Relaxed structures: Fm-3m NaF(100) on P4/mmm TlAlF4(001)

5 cells of NaF(100) on 4 of TlAlF4(001), with [031] along [010]; the film is strained by +0.8% and +0.8% in the plane and +0.0% along its normal. The learned potential PET-MAD placed the film on the substrate, for up to three pairs of terminations. DFT then relaxed up to 6 Å on each side of the interface, with the rest of the substrate held and the rest of the film rigid, and the same atoms of each slab alone.

The interface (12 Al, 88 F, 40 Na and 12 Tl atoms), relaxed in r2SCAN+rVV10:
152
Lattice="0 7.2459 0 -7.2459 0 0 0 0 50.4" pbc="T T F"
Tl -7.242 0.002 6.94
Tl -3.619 3.625 6.94
F -5.442 1.823 7.83
F -1.806 1.79 7.831
F -5.429 5.413 7.831
F -1.819 5.446 7.83
F -5.143 0 9.593
F -2.109 0 9.629
F -7.244 1.495 9.603
Al -5.433 1.812 9.594
Al -1.81 1.812 9.595
F -3.621 2.133 9.586
F -5.732 3.623 9.629
F -1.52 3.623 9.593
F -3.621 5.118 9.603
Al -5.433 5.435 9.595
Al -1.81 5.435 9.594
F -7.244 5.756 9.586
F -5.422 1.8 11.361
F -1.814 1.827 11.362
F -1.799 5.423 11.361
F -5.437 5.45 11.362
Tl -3.623 0 12.731
Tl 0 0 12.731
Tl -3.623 3.623 12.731
Tl 0 3.623 12.731
F -5.434 1.812 14.09
F -1.812 1.812 14.09
F -5.434 5.434 14.09
F -1.812 5.434 14.09
F -5.434 0 15.862
F -1.812 0 15.862
Al -5.434 1.812 15.862
F -3.623 1.812 15.862
Al -1.812 1.812 15.862
F 0 1.812 15.862
F -5.434 3.623 15.862
F -1.812 3.623 15.862
Al -5.434 5.434 15.862
F -3.623 5.434 15.862
Al -1.812 5.434 15.862
F 0 5.434 15.862
F -5.434 1.812 17.635
F -1.812 1.812 17.635
F -5.434 5.434 17.635
F -1.812 5.434 17.635
Tl -3.623 0 18.994
Tl 0 0 18.994
Tl -3.623 3.623 18.994
Tl 0 3.623 18.994
F -5.4 5.429 20.348
F -5.466 1.81 20.354
F -1.772 1.811 20.356
F -1.845 5.433 20.358
F -5.11 0.006 22.113
F -2.131 0.004 22.116
F -7.242 1.529 22.148
Al -5.43 1.818 22.119
Al -1.809 1.816 22.121
F -3.619 2.113 22.058
F -5.755 3.629 22.121
F -1.487 3.627 22.122
F -3.618 5.153 22.146
Al -5.431 5.44 22.113
Al -1.806 5.439 22.122
F -7.241 5.732 22.052
F -5.389 1.819 23.879
F -1.846 1.833 23.881
F -5.483 5.449 23.873
F -1.768 5.454 23.882
Tl -7.243 3.613 24.689
Tl -3.618 7.233 24.689
Na -7.237 7.237 27.394
F -2.189 0.697 27.468
Na -4.365 1.48 27.515
F -6.533 2.188 27.47
Na -1.479 2.864 27.515
F -3.615 3.616 27.538
Na -5.75 4.365 27.514
F -0.696 5.04 27.468
Na -2.864 5.751 27.515
F -5.041 6.534 27.47
F -7.238 7.238 29.734
Na -2.165 0.709 29.76
F -4.343 1.445 29.778
Na -6.52 2.166 29.76
F -1.444 2.887 29.778
Na -3.615 3.615 29.797
F -5.785 4.344 29.778
Na -0.709 5.064 29.759
F -2.886 5.786 29.778
Na -5.064 6.521 29.76
F -2.164 0.716 32.049
F -6.513 2.165 32.05
F -0.715 5.066 32.049
F -5.065 6.514 32.049
Na -7.237 7.238 32.04
Na -4.339 1.44 32.055
Na -1.439 2.89 32.055
F -3.614 3.615 32.063
Na -5.79 4.34 32.055
Na -2.889 5.791 32.055
Na -2.165 0.717 34.336
F -4.339 1.442 34.336
Na -6.513 2.166 34.336
F -1.44 2.891 34.336
Na -3.614 3.615 34.336
F -5.788 4.34 34.336
Na -0.716 5.064 34.336
F -2.89 5.789 34.336
Na -5.064 6.514 34.336
F -7.237 7.238 34.336
F -2.165 0.717 36.608
Na -4.339 1.442 36.608
F -6.513 2.166 36.608
Na -1.44 2.891 36.608
F -3.614 3.615 36.608
Na -5.788 4.34 36.608
F -0.716 5.064 36.608
Na -2.89 5.789 36.608
F -5.064 6.514 36.608
Na -7.237 7.238 36.608
Na -2.165 0.717 38.88
F -4.339 1.442 38.88
Na -6.513 2.166 38.88
F -1.44 2.891 38.88
Na -3.614 3.615 38.88
F -5.788 4.34 38.88
Na -0.716 5.064 38.88
F -2.89 5.789 38.88
Na -5.064 6.514 38.88
F -7.237 7.238 38.88
F -2.159 0.721 41.163
Na -4.333 1.445 41.168
F -6.506 2.17 41.163
Na -1.434 2.894 41.168
F -3.608 3.62 41.163
Na -5.782 4.344 41.168
F -0.71 5.069 41.163
Na -2.884 5.793 41.168
F -5.057 6.518 41.163
Na -7.231 7.242 41.168
Na -2.165 0.716 43.437
Na -6.512 2.165 43.437
Na -3.614 3.614 43.437
Na -0.715 5.064 43.437
Na -5.063 6.513 43.437
F -4.338 1.442 43.471
F -1.44 2.891 43.471
F -5.787 4.34 43.471
F -2.889 5.789 43.471
F -7.236 7.239 43.471

The strained slab of Fm-3m NaF(100) alone (40 F and 40 Na atoms), relaxed in r2SCAN+rVV10:
80
Lattice="0 7.2459 0 -7.2459 0 0 0 0 30.24" pbc="T T F"
F -2.165 0.719 7.131
Na -4.34 1.441 7.146
F -6.513 2.166 7.13
Na -1.441 2.891 7.147
F -3.615 3.616 7.129
Na -5.788 4.34 7.147
F -0.717 5.066 7.13
Na -2.89 5.79 7.147
F -5.064 6.514 7.13
Na -7.238 7.239 7.145
Na -2.164 0.717 9.421
F -4.338 1.442 9.424
Na -6.513 2.166 9.42
F -1.44 2.892 9.424
Na -3.614 3.615 9.421
F -5.788 4.34 9.424
Na -0.716 5.066 9.421
F -2.89 5.79 9.425
Na -5.064 6.514 9.421
F -7.237 7.239 9.424
F -2.165 0.719 11.708
Na -4.34 1.443 11.708
F -6.513 2.167 11.708
Na -1.441 2.892 11.709
F -3.615 3.617 11.708
Na -5.788 4.341 11.709
F -0.716 5.066 11.708
Na -2.89 5.79 11.71
F -5.064 6.515 11.708
Na -7.238 7.239 11.707
Na -2.165 0.719 13.992
F -4.338 1.443 13.992
Na -6.512 2.168 13.992
F -1.44 2.893 13.992
Na -3.614 3.617 13.992
F -5.788 4.342 13.992
Na -0.715 5.066 13.992
F -2.889 5.791 13.992
Na -5.063 6.515 13.992
F -7.237 7.24 13.992
F -2.165 0.719 16.264
Na -4.338 1.443 16.264
F -6.512 2.168 16.264
Na -1.44 2.893 16.264
F -3.614 3.617 16.264
Na -5.788 4.342 16.264
F -0.715 5.066 16.264
Na -2.889 5.791 16.264
F -5.063 6.515 16.264
Na -7.237 7.24 16.264
Na -2.165 0.719 18.536
F -4.338 1.443 18.536
Na -6.512 2.168 18.536
F -1.44 2.893 18.536
Na -3.614 3.617 18.536
F -5.788 4.342 18.536
Na -0.715 5.066 18.536
F -2.889 5.791 18.536
Na -5.063 6.515 18.536
F -7.237 7.24 18.536
F -2.158 0.723 20.819
Na -4.332 1.447 20.824
F -6.506 2.172 20.819
Na -1.434 2.896 20.824
F -3.608 3.621 20.819
Na -5.781 4.345 20.824
F -0.709 5.071 20.819
Na -2.883 5.795 20.824
F -5.057 6.52 20.819
Na -7.231 7.244 20.824
Na -2.164 0.718 23.094
F -4.338 1.443 23.128
Na -6.512 2.167 23.094
F -1.439 2.893 23.128
Na -3.613 3.616 23.094
F -5.787 4.342 23.128
Na -0.715 5.065 23.094
F -2.888 5.791 23.128
Na -5.062 6.514 23.094
F -7.236 7.24 23.128
